Relaxed surfaces of TlMn2Cl6 (P-31m)

Miller indices refer to the conventional cell with roughly a = 6.5 Å, c = 12.8 Å. A slab's termination, or an adsorbate's site, needn't be the most stable one. Unless it was free, the lattice is the bulk crystal's, which may come from another functional.

A (11-21) slab (48 Cl, 16 Mn and 8 Tl atoms, net moment 0.9 μB), relaxed in r2SCAN+rVV10+U with the first 25 atoms held:
72
Lattice="11.2183 0 0 -5.6091 13.1221 0 0 0 26.8178" pbc="T T F"
Cl 0 5.18 11.694
Cl -2.047 9.465 11.823
Cl 2.047 9.465 11.823
Tl 5.609 0.799 11.907
Cl 3.562 5.256 11.992
Cl 7.657 5.256 11.992
Cl 5.609 9.541 12.121
Mn -3.739 11.012 12.648
Mn 3.739 11.012 12.648
Cl -1.917 12.776 13.341
Cl 1.917 12.776 13.341
Cl 5.609 12.755 13.262
Tl 0 7.76 13.477
Cl 1.917 2.744 13.612
Cl 9.301 2.744 13.612
Cl 5.609 2.764 13.691
Mn 3.739 4.508 14.305
Mn 7.479 4.508 14.305
Cl 5.609 5.979 14.832
Tl 0 1.598 15.046
Cl -3.562 10.264 14.961
Cl 3.562 10.264 14.961
Cl -2.047 6.055 15.131
Cl 2.047 6.055 15.131
Cl 0 10.34 15.259
Cl 8.908 1.572 6.912
Cl 2.397 1.606 7.069
Cl 5.562 1.466 7.389
Mn 3.905 2.862 8.11
Tl 11.165 0.018 8.205
Mn 7.472 2.853 8.158
Cl -0.145 9.754 8.243
Cl 5.58 4.461 8.361
Cl -3.56 8.837 8.479
Cl 2.986 8.374 8.586
Cl 2.311 4.425 8.71
Cl 9.03 4.58 8.78
Tl 0.311 6.801 8.848
Mn -2.139 10.334 9.57
Mn 1.925 10.284 9.567
Tl 5.587 7.289 10.088
Cl 3.606 11.909 10.188
Cl -0.027 12.101 10.172
Cl -3.648 12.056 10.329
Cl 3.723 2.017 10.476
Cl 7.562 1.972 10.488
Cl 0.008 2.106 10.476
Mn 9.357 3.68 11.118
Mn 1.862 3.629 11.19
Mn 1.894 11.731 15.833
Mn -1.86 11.769 15.82
Cl 5.622 0.409 16.242
Cl 9.28 0.418 16.386
Cl 1.958 0.463 16.423
Cl 7.488 3.548 16.738
Cl 3.751 3.553 16.672
Cl 0.006 3.367 16.904
Tl 6.489 7.946 17.084
Mn -1.359 5.381 17.37
Mn 2.633 5.605 17.408
Tl 5.952 2.144 18.117
Cl 5.279 10.756 18.248
Cl -2.085 11.186 18.236
Cl 1.9 11.288 18.257
Cl 0.614 6.289 18.434
Cl 4.301 6.701 18.55
Mn -4.13 12.289 18.466
Mn 3.763 12.681 18.736
Cl 8.267 6.297 18.774
Cl 7.957 1.402 19.582
Cl 0.102 0.619 19.739
Cl 4.207 1.883 19.71

A (10-11) slab (36 Cl, 12 Mn and 6 Tl atoms, net moment 2 μB), relaxed in r2SCAN+rVV10+U with the first 25 atoms held:
54
Lattice="6.4769 0 0 3.2384 13.8984 0 0 0 30.8489" pbc="T T F"
Mn 6.477 7.378 12.197
Cl 5.37 12.2 12.332
Tl 3.238 3.554 12.553
Cl 4.345 8.805 12.775
Mn 3.238 13.627 12.91
Cl 5.603 5.439 13.385
Cl 4.421 0.842 13.595
Cl 8.609 11.484 13.956
Cl 7.502 8.031 14.528
Mn 6.477 12.873 14.62
Cl 1.182 0.231 14.981
Tl 3.238 9.371 15.119
Cl 2.056 4.612 15.258
Mn 6.477 5.869 15.618
Cl 5.452 10.71 15.71
Cl 4.345 7.258 16.282
Cl 5.295 4.001 16.644
Cl 7.351 13.303 16.854
Mn 3.238 5.115 17.329
Cl 8.609 9.937 17.464
Tl 6.477 1.29 17.685
Cl 7.584 6.541 17.907
Mn 6.477 11.363 18.042
Cl 2.364 3.175 18.517
Cl 4.421 12.477 18.727
Cl 5.155 0.512 7.192
Cl 1.356 2.779 7.973
Mn 3.3 1.513 8.247
Cl 5.21 13.352 8.568
Mn 6.42 1.176 9.219
Cl 4.284 10.07 9.275
Cl 4.585 2.72 9.831
Cl 5.309 6.803 10.092
Tl 6.338 11.495 10.075
Cl 8.53 12.945 10.485
Mn 3.424 8.143 10.598
Cl 7.666 9.395 10.923
Cl 2.063 6.295 11.344
Cl 0.972 1.456 11.439
Cl 5.288 9.416 19.018
Cl 4.176 5.676 19.62
Mn 3.552 10.743 20.028
Cl 7.858 11.909 20.04
Cl 5.245 1.853 20.399
Tl 6.612 7.203 20.614
Mn 3.431 3.553 20.702
Cl 2.685 8.934 20.999
Cl 2.001 1.495 21.643
Cl 1.367 4.571 21.813
Cl 4.353 11.641 22.019
Mn 6.599 2.655 22.307
Tl 7.036 13.041 22.683
Cl 4.805 3.981 22.852
Cl 6.099 1.128 23.865
